Relaxed structures from a DFT study of these cases:
- the reaction O-H* + Ru(EtCp)2 → O-Ru(EtCp)* + EtCpH (Ru(EtCp)2 = bis(ethylcyclopentadienyl)ruthenium) at a full inhibitor layer of methanesulfonic acid (bound by MeSO3H + OH* → CH3SO3* + H2O; 3.4 per nm²), less one molecule per cell, on amorphous SiO2 with 4.1 OH per nm²
- bis(ethylcyclopentadienyl)ruthenium adsorbed on a full inhibitor layer of methanesulfonic acid (bound by MeSO3H + OH* → CH3SO3* + H2O; 3.4 per nm²), less one molecule per cell, on amorphous SiO2 with 4.1 OH per nm²
- the reaction [CH3O3S]* + Ru(EtCp)2 → EtCp* + [CH3O3S]Ru(EtCp) (Ru(EtCp)2 = bis(ethylcyclopentadienyl)ruthenium) at a full inhibitor layer of methanesulfonic acid (bound by MeSO3H + OH* → CH3SO3* + H2O; 3.4 per nm²), less one molecule per cell, on amorphous SiO2 with 4.1 OH per nm²
- the reaction O-H* + Ru(EtCp)2 → O-Ru(EtCp)* + EtCpH (Ru(EtCp)2 = bis(ethylcyclopentadienyl)ruthenium) at a full inhibitor layer of methanesulfonic acid (bound by MeSO3H + OH* → CH3SO3* + H2O; 3.4 per nm²) on amorphous SiO2 with 4.1 OH per nm²
- bis(ethylcyclopentadienyl)ruthenium adsorbed on a full inhibitor layer of methanesulfonic acid (bound by MeSO3H + OH* → CH3SO3* + H2O; 3.4 per nm²) on amorphous SiO2 with 4.1 OH per nm²
- the reaction [CH3O3S]* + Ru(EtCp)2 → EtCp* + [CH3O3S]Ru(EtCp) (Ru(EtCp)2 = bis(ethylcyclopentadienyl)ruthenium) at a full inhibitor layer of methanesulfonic acid (bound by MeSO3H + OH* → CH3SO3* + H2O; 3.4 per nm²) on amorphous SiO2 with 4.1 OH per nm²

They can include metastable forms and reference structures, such as a clean host or a free molecule. Learned potentials proposed many of the starting structures, and made any amorphous part.

A slab (C19H40O70RuS5Si29), relaxed in r2SCAN+rVV10 with the first 34 atoms held:
164
Lattice="12.0481 0 0 -0.1842 12.0409 0 0 0 32.5" pbc="T T F"
H 6.495 8.504 6
H 1.397 2.37 6.221
H 5.891 4.253 6.189
H 11.44 11.547 6.236
O 0.269 11.591 6.618
O 0.771 2.226 6.933
O 8.161 3.645 7.092
H 10.633 4.226 7.212
Si 6.606 3.958 7.436
Si 6.571 8.685 7.449
Si 0.771 0.764 7.654
O 7.192 10.182 7.744
H 2.94 4.14 7.884
Si 9.444 3.98 8.027
O 5.941 2.668 8.148
O 7.549 7.546 8.092
O 5.076 8.57 8.086
O 2.237 0.405 8.21
O 6.488 5.182 8.481
O 9.145 0.083 8.704
O 11.695 0.874 8.784
O 9.067 5.368 8.81
O 3.884 10.753 8.875
O 9.703 2.679 8.951
Si 7.654 6.183 8.968
Si 7.948 10.878 9.001
Si 3.326 0.06 9.347
Si 10.2 1.178 9.301
Si 4.285 9.267 9.312
O 8.806 9.659 9.647
O 2.968 8.441 9.835
O 6.863 11.426 10.101
O 5.329 9.28 10.562
O 2.308 11.819 10.685
Si 3.009 4.297 9.331
O 3.019 5.892 9.47
O 4.473 1.162 9.658
Si 5.356 2.515 9.656
O 4.375 3.743 9.992
O 1.797 3.601 10.153
O 7.329 6.437 10.525
Si 2.859 7.025 10.577
O 6.547 2.637 10.756
O 10.329 1.102 10.906
Si 9.196 9.478 11.22
O 1.41 6.797 11.278
O 10.67 10.026 11.508
O 11.73 3.278 11.554
O 4.136 7.034 11.591
Si 1.299 3.306 11.67
O 9.03 7.958 11.735
Si 7.103 11.482 11.711
O 9.036 3.172 11.797
Si 10.455 2.363 11.928
Si 4.982 8.402 11.927
Si 7.588 2.452 11.976
Si 7.686 7.078 11.957
Si 2.002 0.285 12.138
O 7.912 0.875 12.067
O 8.172 10.359 12.095
O 1.969 1.923 12.214
O 0.308 11.827 12.32
O 6.432 7.964 12.479
O 1.698 4.576 12.642
Si 1.164 6.116 12.73
O 5.868 11.286 12.746
Si 11.413 10.633 12.809
O 4.001 9.248 12.884
O 7.966 5.925 13.051
O 2.762 11.583 13.219
O 11.688 6.13 13.314
O 0.236 9.376 13.344
O 10.763 1.819 13.41
O 6.985 2.841 13.436
H 5.309 5.269 13.71
O 1.913 7.164 13.737
O 10.354 11.273 13.89
Si 3.351 10.27 13.964
Si 1.132 8.481 14.349
Si 5.887 11.357 14.383
Si 10.218 0.728 14.461
Si 8.488 5.675 14.553
O 9.063 4.171 14.688
C 4.884 5.256 14.713
H 3.857 5.62 14.686
O 8.7 1.164 14.756
Si 7.304 1.961 14.776
O 6.155 0.835 14.88
Si 11.275 6.513 14.85
O 9.691 6.694 14.943
O 2.284 9.462 14.888
O 7.146 10.451 14.905
O 4.518 10.758 14.956
H 4.931 4.269 15.169
O 5.644 7.704 15.165
O 1.137 0.061 15.303
O 0.043 7.82 15.37
H 9.476 3.955 15.548
O 7.26 5.892 15.624
S 5.759 6.395 15.732
O 11.799 5.218 15.754
O 10.986 0.929 15.905
O 7.129 2.905 16.108
O 8.398 8.824 16.178
H 11.163 10.164 16.21
S 7.783 10.102 16.331
S 0.268 0.254 16.432
O 8.598 11.218 16.715
H 5.698 9.263 17.009
C 11.583 10.742 17.029
O 10.345 3.852 17.133
O 5.4 6.195 17.1
O 4.938 2.996 17.198
H 1.087 3.322 17.23
S 11.365 4.868 17.242
H 2.717 8.132 17.162
S 6.291 2.601 17.444
C 6.391 10.007 17.393
O 0.712 1.058 17.527
H 0.408 10.251 17.467
H 2.738 10.806 17.538
H 5.94 10.995 17.467
C 0.808 4.174 17.845
H 1.565 4.957 17.845
H 10.819 10.918 17.782
O 6.57 1.265 17.875
O 11.05 6.077 17.936
C 3.131 8.65 18.013
H 6.9 4.752 18.136
C 3.134 10.066 18.218
H 3.555 0.923 18.428
H 6.778 9.703 18.366
H 8.15 3.511 18.532
C 7.088 3.748 18.509
H 0.601 3.832 18.858
H 11.38 8.541 18.861
C 3.797 8.042 19.119
H 3.977 6.987 19.245
C 3.419 0.769 19.499
H 6.634 3.611 19.489
C 3.807 10.345 19.452
H 2.365 0.54 19.667
C -0.116 8.759 19.762
H 5.172 11.934 19.785
Ru 2.041 9.109 19.851
H 11.861 10.999 19.943
H 3.654 1.714 19.993
C 4.211 9.085 20.003
C 4.128 11.693 20.021
C 0.134 10.045 20.336
H 0.468 6.715 20.449
C 0.485 7.782 20.61
H 4.747 8.952 20.931
H 4.068 11.637 21.113
C 0.885 9.872 21.543
C 1.1 8.464 21.704
H 1.571 11.844 21.895
H 1.643 7.998 22.512
C 1.293 10.964 22.482
H 3.294 10.223 22.847
H 0.422 11.261 23.079
C 2.434 10.58 23.416
H 2.749 11.433 24.018
H 2.135 9.785 24.101

A slab (C19H40O70RuS5Si29), relaxed in r2SCAN+rVV10 with the first 34 atoms held:
164
Lattice="12.0481 0 0 -0.1842 12.0409 0 0 0 32.5" pbc="T T F"
H 6.495 8.504 6
H 1.397 2.37 6.221
H 5.891 4.253 6.189
H 11.44 11.547 6.236
O 0.269 11.591 6.618
O 0.771 2.226 6.933
O 8.161 3.645 7.092
H 10.633 4.226 7.212
Si 6.606 3.958 7.436
Si 6.571 8.685 7.449
Si 0.771 0.764 7.654
O 7.192 10.182 7.744
H 2.94 4.14 7.884
Si 9.444 3.98 8.027
O 5.941 2.668 8.148
O 7.549 7.546 8.092
O 5.076 8.57 8.086
O 2.237 0.405 8.21
O 6.488 5.182 8.481
O 9.145 0.083 8.704
O 11.695 0.874 8.784
O 9.067 5.368 8.81
O 3.884 10.753 8.875
O 9.703 2.679 8.951
Si 7.654 6.183 8.968
Si 7.948 10.878 9.001
Si 3.326 0.06 9.347
Si 10.2 1.178 9.301
Si 4.285 9.267 9.312
O 8.806 9.659 9.647
O 2.968 8.441 9.835
O 6.863 11.426 10.101
O 5.329 9.28 10.562
O 2.308 11.819 10.685
Si 3.015 4.299 9.331
O 3.042 5.895 9.459
O 4.476 1.16 9.66
Si 5.361 2.513 9.659
O 4.379 3.739 9.995
O 1.799 3.609 10.154
O 7.314 6.45 10.517
Si 2.856 7.02 10.573
O 6.55 2.633 10.768
O 10.334 1.105 10.908
Si 9.195 9.475 11.219
O 1.405 6.758 11.258
O 10.67 10.026 11.493
O 11.741 3.272 11.572
O 4.129 7.038 11.594
Si 1.312 3.311 11.674
O 9.022 7.957 11.733
Si 7.106 11.483 11.71
O 9.045 3.163 11.822
Si 10.467 2.354 11.945
Si 7.673 7.082 11.95
Si 4.975 8.405 11.927
Si 7.595 2.446 11.987
Si 2.007 0.29 12.137
O 7.925 0.869 12.073
O 8.17 10.356 12.095
O 1.985 1.926 12.213
O 0.31 11.84 12.319
O 6.424 7.967 12.487
O 1.728 4.569 12.648
Si 1.183 6.107 12.735
O 5.866 11.307 12.743
Si 11.426 10.629 12.787
O 4.005 9.264 12.881
O 7.942 5.909 13.022
O 2.76 11.595 13.227
O 11.72 6.084 13.345
O 0.262 9.385 13.313
O 10.782 1.8 13.425
O 6.989 2.813 13.458
H 5.259 5.381 13.643
O 1.934 7.202 13.68
O 10.373 11.254 13.882
Si 3.35 10.277 13.966
Si 1.149 8.483 14.326
Si 5.895 11.339 14.379
Si 10.252 0.701 14.479
Si 8.497 5.708 14.521
O 9.125 4.227 14.662
C 4.904 5.249 14.663
H 3.85 5.514 14.749
O 8.737 1.156 14.777
Si 7.334 1.931 14.786
O 9.676 6.771 14.843
O 6.198 0.8 14.933
Si 11.258 6.528 14.854
O 2.282 9.474 14.888
O 7.143 10.396 14.861
H 5.069 4.233 15.015
O 4.519 10.765 14.956
O 5.611 7.692 15.219
O 0.046 7.838 15.335
O 1.246 0.117 15.464
H 9.431 3.97 15.552
O 7.272 5.896 15.603
S 5.751 6.364 15.729
O 11.025 0.866 15.924
O 11.585 5.326 15.936
H 11.208 10.072 15.986
O 7.145 2.892 16.119
O 1.967 5.631 16.185
O 8.313 8.727 16.173
S 7.808 10.056 16.275
H 0.998 3.043 16.352
S 0.261 0.14 16.512
O 8.719 11.12 16.571
S 0.794 5.286 16.941
C 11.592 10.555 16.879
O 5.399 6.09 17.086
H 5.702 9.401 17.076
O 9.292 3.224 17.233
H 2.783 8.176 17.242
C 0.784 3.571 17.278
H 0.424 10.043 17.277
C 6.456 10.12 17.387
H 2.794 10.882 17.359
H 6.068 11.138 17.411
S 7.95 2.759 17.491
H 10.809 10.619 17.629
O 0.557 0.806 17.74
H 11.858 3.292 17.672
H 3.961 1.026 17.852
O 7.754 1.45 18.022
H 1.566 3.379 18.01
H 7.222 4.928 18.029
C 3.227 8.784 18.015
O 0.462 6.041 18.106
C 3.223 10.212 18.089
H 6.858 9.857 18.365
H 6.055 3.666 18.518
C 7.106 3.941 18.468
C 3.725 1.049 18.92
H 2.647 0.915 19.017
H 11.582 8.556 18.99
C 3.939 8.287 19.147
H 3.987 2.039 19.3
C 3.939 10.611 19.266
H 4.123 7.247 19.365
H 5.561 0.112 19.531
H 7.571 3.886 19.451
H -0.125 11.165 19.724
C 4.299 12.008 19.678
Ru 2.201 9.404 19.842
C 0.071 8.926 19.85
C 4.372 9.409 19.918
C 0.251 10.291 20.237
H 4.314 0.08 20.753
H 0.797 7.032 20.778
C 0.739 8.108 20.808
H 4.945 9.367 20.834
C 1.028 10.325 21.439
H 1.79 0.32 21.503
C 1.326 8.967 21.786
C 1.391 11.555 22.211
H 1.904 8.645 22.638
H 3.436 10.968 22.618
H 0.518 11.883 22.787
C 2.57 11.36 23.156
H 3.037 0.26 23.629
H 2.327 10.652 23.951

A slab (C19H40O70RuS5Si29), relaxed in r2SCAN+rVV10 with the first 34 atoms held:
164
Lattice="12.0481 0 0 -0.1842 12.0409 0 0 0 32.5" pbc="T T F"
H 6.495 8.504 6
H 1.397 2.37 6.221
H 5.891 4.253 6.189
H 11.44 11.547 6.236
O 0.269 11.591 6.618
O 0.771 2.226 6.933
O 8.161 3.645 7.092
H 10.633 4.226 7.212
Si 6.606 3.958 7.436
Si 6.571 8.685 7.449
Si 0.771 0.764 7.654
O 7.192 10.182 7.744
H 2.94 4.14 7.884
Si 9.444 3.98 8.027
O 5.941 2.668 8.148
O 7.549 7.546 8.092
O 5.076 8.57 8.086
O 2.237 0.405 8.21
O 6.488 5.182 8.481
O 9.145 0.083 8.704
O 11.695 0.874 8.784
O 9.067 5.368 8.81
O 3.884 10.753 8.875
O 9.703 2.679 8.951
Si 7.654 6.183 8.968
Si 7.948 10.878 9.001
Si 3.326 0.06 9.347
Si 10.2 1.178 9.301
Si 4.285 9.267 9.312
O 8.806 9.659 9.647
O 2.968 8.441 9.835
O 6.863 11.426 10.101
O 5.329 9.28 10.562
O 2.308 11.819 10.685
Si 3.008 4.297 9.331
O 3.017 5.892 9.47
O 4.472 1.162 9.658
Si 5.356 2.516 9.656
O 4.375 3.743 9.992
O 1.796 3.601 10.154
O 7.329 6.438 10.524
Si 2.859 7.025 10.578
O 6.546 2.638 10.757
O 10.33 1.102 10.906
Si 9.197 9.477 11.22
O 1.411 6.797 11.283
O 10.67 10.025 11.508
O 11.73 3.278 11.556
O 4.137 7.033 11.591
Si 1.3 3.306 11.671
O 9.03 7.958 11.735
Si 7.103 11.482 11.711
O 9.036 3.172 11.796
Si 10.455 2.364 11.928
Si 4.983 8.402 11.927
Si 7.588 2.452 11.976
Si 7.686 7.078 11.957
Si 2.002 0.284 12.138
O 7.912 0.874 12.066
O 8.172 10.359 12.095
O 1.968 1.922 12.214
O 0.308 11.826 12.32
O 6.432 7.964 12.48
O 1.701 4.575 12.643
Si 1.167 6.115 12.734
O 5.868 11.285 12.746
Si 11.414 10.631 12.809
O 4 9.247 12.884
O 7.968 5.923 13.048
O 2.762 11.583 13.219
O 11.692 6.124 13.322
O 0.236 9.375 13.344
O 10.762 1.818 13.409
O 6.986 2.839 13.437
H 5.312 5.255 13.709
O 1.914 7.164 13.741
O 10.355 11.271 13.891
Si 3.351 10.27 13.963
Si 1.132 8.481 14.35
Si 5.886 11.355 14.383
Si 10.219 0.727 14.46
Si 8.492 5.671 14.55
O 9.07 4.169 14.683
C 4.888 5.242 14.711
H 3.861 5.606 14.685
O 8.7 1.158 14.755
Si 7.305 1.957 14.776
O 6.155 0.833 14.88
Si 11.276 6.513 14.856
O 9.691 6.694 14.941
O 2.283 9.463 14.889
O 7.144 10.447 14.904
O 4.517 10.757 14.956
H 4.935 4.256 15.167
O 5.642 7.691 15.165
O 1.138 0.066 15.308
O 0.044 7.822 15.373
H 9.479 3.95 15.544
O 7.263 5.884 15.62
S 5.762 6.382 15.731
O 11.798 5.224 15.77
O 10.984 0.933 15.905
O 7.132 2.9 16.109
O 8.396 8.817 16.174
H 11.163 10.173 16.221
S 7.779 10.094 16.33
S 0.268 0.265 16.436
O 8.589 11.21 16.72
H 5.693 9.245 16.998
C 11.582 10.756 17.04
O 10.342 3.844 17.134
O 5.406 6.179 17.1
H 2.63 7.992 17.145
O 4.946 2.988 17.21
H 1.094 3.361 17.277
S 11.345 4.875 17.253
S 6.3 2.593 17.449
C 6.382 9.99 17.388
O 0.71 1.076 17.526
H 0.404 10.264 17.482
H 2.73 10.668 17.496
H 5.928 10.978 17.462
H 10.815 10.937 17.788
O 6.581 1.256 17.875
C 0.786 4.207 17.888
H 1.527 5.004 17.908
O 11 6.084 17.935
C 3.065 8.506 17.989
H 6.914 4.743 18.14
C 3.109 9.923 18.18
H 3.608 0.771 18.361
H 6.768 9.685 18.36
H 8.164 3.5 18.529
C 7.102 3.738 18.512
H 11.314 8.574 18.839
H 0.561 3.86 18.895
C 3.713 7.889 19.1
H 3.859 6.83 19.239
C 3.469 0.635 19.434
C 3.79 10.196 19.413
H 6.653 3.6 19.494
H 2.409 0.44 19.606
C 11.875 8.76 19.743
H 5.197 11.752 19.737
Ru 1.995 9.015 19.823
H 3.732 1.58 19.913
H -0.131 11.002 19.936
C 4.158 8.928 19.975
C 4.145 11.54 19.97
C 0.14 10.03 20.325
H 0.325 6.687 20.407
C 0.388 7.75 20.58
H 4.683 8.788 20.909
H 4.081 11.497 21.062
C 0.89 9.813 21.526
C 1.042 8.395 21.675
H 1.661 11.753 21.886
H 1.575 7.898 22.471
C 1.357 10.879 22.469
H 3.332 10.055 22.798
H 0.507 11.205 23.082
C 2.494 10.44 23.383
H 2.851 11.273 23.99
H 2.172 9.649 24.063

A slab (C5H22O70S5Si29), relaxed in r2SCAN+rVV10 with the first 34 atoms held:
131
Lattice="12.0481 0 0 -0.1842 12.0409 0 0 0 27.5" pbc="T T F"
H 6.495 8.504 6
H 1.397 2.37 6.221
H 5.891 4.253 6.189
H 11.44 11.547 6.235
O 0.269 11.591 6.618
O 0.771 2.226 6.933
O 8.161 3.645 7.092
H 10.633 4.226 7.212
Si 6.606 3.958 7.436
Si 6.571 8.685 7.449
Si 0.771 0.764 7.654
O 7.192 10.182 7.743
H 2.94 4.14 7.884
Si 9.444 3.98 8.027
O 5.941 2.668 8.148
O 7.549 7.546 8.092
O 5.076 8.57 8.086
O 2.237 0.405 8.21
O 6.488 5.182 8.481
O 9.145 0.083 8.704
O 11.695 0.874 8.784
O 9.067 5.368 8.81
O 3.884 10.753 8.875
O 9.703 2.679 8.951
Si 7.654 6.183 8.968
Si 7.948 10.878 9
Si 3.326 0.06 9.347
Si 10.2 1.178 9.301
Si 4.285 9.267 9.312
O 8.806 9.659 9.647
O 2.968 8.441 9.835
O 6.863 11.426 10.101
O 5.329 9.28 10.562
O 2.308 11.819 10.685
Si 3.013 4.299 9.329
O 3.038 5.894 9.458
O 4.475 1.16 9.659
Si 5.358 2.514 9.658
O 4.374 3.738 9.994
O 1.795 3.61 10.151
O 7.327 6.437 10.523
Si 2.86 7.022 10.569
O 6.545 2.643 10.764
O 10.324 1.095 10.908
O 1.4 6.777 11.243
Si 9.199 9.476 11.22
O 10.676 10.019 11.503
O 11.731 3.262 11.557
O 4.128 7.035 11.593
Si 1.3 3.307 11.666
O 9.025 7.958 11.736
Si 7.103 11.48 11.711
O 9.041 3.165 11.8
Si 10.455 2.35 11.935
Si 4.977 8.403 11.927
Si 7.588 2.456 11.983
Si 7.68 7.078 11.956
Si 1.998 0.286 12.136
O 7.9 0.877 12.075
O 8.18 10.365 12.094
O 1.978 1.928 12.216
O 0.295 11.851 12.305
O 6.428 7.965 12.474
O 1.685 4.579 12.641
Si 1.144 6.124 12.706
O 5.869 11.271 12.743
Si 11.425 10.635 12.796
O 3.998 9.252 12.883
O 7.956 5.917 13.045
O 2.743 11.579 13.225
O 11.67 6.13 13.29
O 0.282 9.403 13.316
O 10.762 1.814 13.425
O 7.006 2.858 13.452
O 1.896 7.177 13.697
H 5.154 5.35 13.791
O 10.353 11.259 13.878
Si 3.342 10.266 13.968
Si 1.136 8.483 14.341
Si 5.881 11.355 14.378
Si 10.216 0.705 14.463
Si 8.491 5.663 14.541
O 9.094 4.157 14.668
O 8.699 1.145 14.753
Si 7.31 1.954 14.781
C 4.805 5.341 14.823
Si 11.278 6.513 14.84
O 6.15 0.839 14.855
H 3.795 5.747 14.893
O 9.687 6.679 14.931
O 2.296 9.442 14.9
O 7.136 10.453 14.92
H 1.899 3.787 14.986
O 4.512 10.763 14.953
O 5.755 7.733 15.156
H 9.782 4.043 15.334
H 4.853 4.35 15.269
O -0.002 7.856 15.323
O 0.889 11.982 15.314
O 7.257 5.816 15.608
O 11.707 5.241 15.802
S 5.798 6.441 15.769
O 10.965 0.884 15.925
C 1.623 3.565 16.015
H 0.877 2.781 16.077
O 7.144 2.862 16.141
O 8.394 8.845 16.211
H 11.001 10.111 16.261
S 7.75 10.111 16.356
S 0.229 0.155 16.458
O 1.867 6.103 16.54
H 2.498 3.287 16.603
S 0.965 5.012 16.753
O 8.535 11.239 16.762
H 5.664 9.24 16.983
O 4.874 2.947 17.062
C 11.5 10.656 17.058
O 5.5 6.315 17.16
S 6.205 2.55 17.409
C 6.34 9.982 17.397
H 0.334 10.118 17.405
O 0.702 0.939 17.55
H 5.886 10.967 17.488
O 6.45 1.213 17.853
H 10.81 10.851 17.874
O 0.452 4.733 18.05
H 6.781 4.698 18.146
H 6.725 9.657 18.364
C 6.906 3.692 18.542
H 7.949 3.428 18.695
H 6.341 3.577 19.466

A slab (C19H40O70RuS5Si29), relaxed in r2SCAN+rVV10 with the first 34 atoms held:
164
Lattice="12.0481 0 0 -0.1842 12.0409 0 0 0 32.5" pbc="T T F"
H 6.495 8.504 6
H 1.397 2.37 6.221
H 5.891 4.253 6.189
H 11.44 11.547 6.236
O 0.269 11.591 6.618
O 0.771 2.226 6.933
O 8.161 3.645 7.092
H 10.633 4.226 7.212
Si 6.606 3.958 7.436
Si 6.571 8.685 7.449
Si 0.771 0.764 7.654
O 7.192 10.182 7.744
H 2.94 4.14 7.884
Si 9.444 3.98 8.027
O 5.941 2.668 8.148
O 7.549 7.546 8.092
O 5.076 8.57 8.086
O 2.237 0.405 8.21
O 6.488 5.182 8.481
O 9.145 0.083 8.704
O 11.695 0.874 8.784
O 9.067 5.368 8.81
O 3.884 10.753 8.875
O 9.703 2.679 8.951
Si 7.654 6.183 8.968
Si 7.948 10.878 9.001
Si 3.326 0.06 9.347
Si 10.2 1.178 9.301
Si 4.285 9.267 9.312
O 8.806 9.659 9.647
O 2.968 8.441 9.835
O 6.863 11.426 10.101
O 5.329 9.28 10.562
O 2.308 11.819 10.685
Si 3.032 4.312 9.317
O 3.101 5.905 9.437
O 4.477 1.155 9.656
Si 5.357 2.507 9.654
O 4.374 3.728 10.003
O 1.788 3.635 10.106
O 7.361 6.405 10.544
Si 2.845 7.017 10.552
O 6.551 2.618 10.754
O 10.316 1.118 10.916
O 1.357 6.715 11.144
Si 9.18 9.472 11.226
O 11.727 3.299 11.53
O 10.634 10.076 11.516
Si 1.302 3.347 11.622
O 4.088 7.047 11.611
Si 7.098 11.484 11.703
O 9.026 3.184 11.796
O 9.015 7.959 11.756
Si 10.452 2.395 11.918
Si 4.951 8.414 11.931
Si 7.578 2.466 11.987
Si 7.691 7.038 11.996
Si 1.968 0.315 12.119
O 7.876 0.88 12.136
O 8.158 10.36 12.096
O 1.956 1.958 12.172
O 0.255 11.899 12.312
O 6.403 7.924 12.474
O 1.705 4.614 12.589
Si 1.13 6.155 12.659
O 5.832 11.21 12.668
O 3.928 9.341 12.772
Si 11.312 10.748 12.823
O 8.003 5.91 13.126
H 5.343 5.586 13.239
O 2.701 11.637 13.231
O 11.689 6.063 13.329
O 10.739 1.931 13.443
O 6.986 2.934 13.431
O 1.817 7.38 13.477
O 0.062 9.516 13.479
O 10.201 11.432 13.841
Si 3.304 10.296 13.923
H 3.976 5.24 14.341
C 5.056 5.36 14.261
Si 1.062 8.554 14.307
Si 5.866 11.293 14.292
H 0.711 3.262 14.373
Si 10.135 0.865 14.493
H 5.567 4.477 14.633
O 6.278 0.756 14.7
Si 7.2 2.061 14.788
Si 8.286 5.904 14.755
O 4.891 7.922 14.806
O 7.094 10.343 14.849
O 8.707 1.492 14.914
Si 11.261 6.49 14.854
O 9.69 6.745 14.929
O 2.238 9.502 14.854
O 4.489 10.778 14.906
S 5.436 6.704 15.322
O 7.001 6.861 15.301
O 0.064 7.787 15.346
O 0.81 11.956 15.258
C 1.037 3.151 15.401
O 2.028 5.564 15.406
H 2.027 2.698 15.467
O 8.377 4.595 15.631
O 4.109 2.088 15.867
O 11.681 5.256 15.903
O 10.916 0.869 15.961
H 0.318 2.586 15.977
O 6.478 2.809 16.082
S 1.128 4.722 16.142
O 8.723 9.11 16.092
H 10.883 10.068 16.077
S 7.778 10.166 16.262
S 0.164 0.062 16.416
O 5.033 6.347 16.655
O 8.272 11.441 16.705
S 5.172 2.211 16.82
H 5.888 8.885 16.85
C 11.379 10.554 16.914
H 9.113 7.08 17.181
H 10.762 3.261 17.266
H 4.433 4.384 17.308
C 6.449 9.693 17.311
H 0.185 9.968 17.254
H 8.666 1.596 17.39
O 1.319 4.577 17.549
H 5.823 10.571 17.467
O 0.672 0.745 17.565
O 5.583 1.073 17.59
H 6.672 6.029 17.65
H 10.671 10.727 17.72
Ru 8.767 4.465 17.838
C 4.811 3.548 17.89
C 8.982 2.358 18.083
C 8.685 6.819 18.138
C 10.406 2.832 18.232
H 6.905 9.364 18.245
H 5.723 3.834 18.407
C 7.482 6.028 18.37
H 11.153 2.059 18.455
H 4.052 3.178 18.579
H 11.798 5.373 18.932
C 8.197 2.868 19.142
C 10.239 3.954 19.233
H 7.18 2.569 19.35
C 9.032 7.422 19.327
H 9.879 8.081 19.472
H 0.816 3.306 19.83
C 11.326 4.832 19.751
C 7.129 6.259 19.79
C 8.971 3.826 19.858
H 5.066 5.816 19.859
C 8.062 7.095 20.337
H 10.873 5.574 20.415
C 0.342 4.025 20.499
H 6.084 4.548 20.48
C 5.959 5.64 20.472
H 8.644 4.42 20.698
H 1.121 4.686 20.884
H 11.954 3.481 21.339
H 8.1 7.429 21.365
C 5.724 6.128 21.895
H 5.579 7.209 21.918
H 4.838 5.659 22.323
H 6.572 5.89 22.54

A slab (C12H30O70RuS5Si29), relaxed in r2SCAN+rVV10 with the first 34 atoms held:
147
Lattice="12.0481 0 0 -0.1842 12.0409 0 0 0 32.5" pbc="T T F"
H 6.495 8.504 6
H 1.397 2.37 6.221
H 5.891 4.253 6.189
H 11.44 11.547 6.236
O 0.269 11.591 6.618
O 0.771 2.226 6.933
O 8.161 3.645 7.092
H 10.633 4.226 7.212
Si 6.606 3.958 7.436
Si 6.571 8.685 7.449
Si 0.771 0.764 7.654
O 7.192 10.182 7.744
H 2.94 4.14 7.884
Si 9.444 3.98 8.027
O 5.941 2.668 8.148
O 7.549 7.546 8.092
O 5.076 8.57 8.086
O 2.237 0.405 8.21
O 6.488 5.182 8.481
O 9.145 0.083 8.704
O 11.695 0.874 8.784
O 9.067 5.368 8.81
O 3.884 10.753 8.875
O 9.703 2.679 8.951
Si 7.654 6.183 8.968
Si 7.948 10.878 9.001
Si 3.326 0.06 9.347
Si 10.2 1.178 9.301
Si 4.285 9.267 9.312
O 8.806 9.659 9.647
O 2.968 8.441 9.835
O 6.863 11.426 10.101
O 5.329 9.28 10.562
O 2.308 11.819 10.685
Si 3.045 4.292 9.327
O 3.075 5.887 9.469
Si 5.37 2.497 9.649
O 4.474 1.155 9.655
O 4.4 3.729 10.007
O 1.82 3.588 10.122
O 7.309 6.442 10.515
Si 2.851 7.022 10.563
O 6.61 2.579 10.683
O 10.339 1.12 10.91
O 1.372 6.767 11.197
Si 9.155 9.474 11.239
O 11.741 3.305 11.507
Si 1.311 3.311 11.633
O 4.095 7.06 11.617
O 10.601 10.062 11.591
O 9.003 7.947 11.746
Si 7.088 11.503 11.71
O 9.044 3.171 11.846
Si 10.479 2.385 11.925
Si 4.986 8.407 11.939
Si 7.587 2.438 11.957
Si 7.683 7.027 11.963
Si 1.972 0.277 12.132
O 7.955 0.867 12.094
O 8.088 10.318 12.1
O 1.953 1.924 12.207
O 0.268 11.848 12.32
O 6.406 7.878 12.522
O 1.732 4.596 12.586
Si 1.139 6.125 12.67
O 5.82 11.354 12.705
Si 11.32 10.726 12.883
O 8.029 5.815 12.979
O 4.078 9.252 12.964
O 2.714 11.549 13.205
O 6.842 2.895 13.311
O 11.686 6.012 13.299
O 10.843 1.909 13.422
O 0.1 9.485 13.514
O 1.831 7.256 13.616
H 4.763 6.104 13.849
O 10.242 11.445 13.906
Si 3.358 10.291 13.997
Si 5.906 11.476 14.34
H 5.402 4.529 14.424
Si 1.063 8.5 14.365
Si 10.181 0.911 14.519
H 1.916 3.599 14.606
Si 8.291 5.595 14.561
C 4.887 5.445 14.707
O 6.477 0.892 14.784
Si 7.318 2.353 14.801
O 7.068 10.388 14.84
O 8.797 1.647 14.863
Si 11.291 6.34 14.855
O 2.277 9.442 14.885
O 4.517 10.913 14.939
O 9.697 6.274 14.975
O 8.061 4.102 15.114
H 3.914 5.245 15.156
O 7.163 6.638 15.243
H 0.536 2.742 15.348
O -0.02 7.715 15.331
O 0.889 12.022 15.274
C 1.467 3.267 15.537
O 4.144 1.768 15.856
O 11.777 5.125 15.861
S 5.806 6.323 15.92
O 11.022 1.011 15.951
O 8.686 9.051 16.017
H 2.153 2.631 16.088
O 6.347 2.861 16.17
O 5.14 7.551 16.198
S 7.899 10.236 16.169
H 10.96 10.205 16.209
O 2.097 5.694 16.269
S 0.258 0.213 16.434
O 8.585 11.474 16.435
S 1.111 4.676 16.516
S 5.122 2.032 16.865
C 11.481 10.723 17.011
O 6.108 5.465 17.061
H 10.519 3.09 17.21
H 6.078 9.149 17.171
Ru 7.825 4.022 17.34
H 0.301 10.155 17.347
H 4.059 4.076 17.4
C 6.674 10.027 17.405
H 6.071 10.933 17.444
O 0.789 0.946 17.537
O 5.689 0.974 17.644
H 10.803 10.923 17.836
C 9.755 3.398 17.905
O 0.815 4.306 17.86
C 4.446 3.231 17.963
H 10.106 5.605 18.103
H 8.659 1.489 18.287
H 7.845 7.263 18.29
H 7.218 9.897 18.34
C 9.526 4.737 18.371
C 8.774 2.545 18.488
H 3.632 2.699 18.459
H 5.203 3.554 18.671
C 7.932 3.355 19.332
C 8.398 4.711 19.258
C 8.127 7.227 19.343
H 9.196 7.434 19.41
H 7.107 3.003 19.935
H 7.6 8.024 19.869
H 6.697 5.741 19.978
C 7.782 5.877 19.959
H 8.11 5.855 21.006
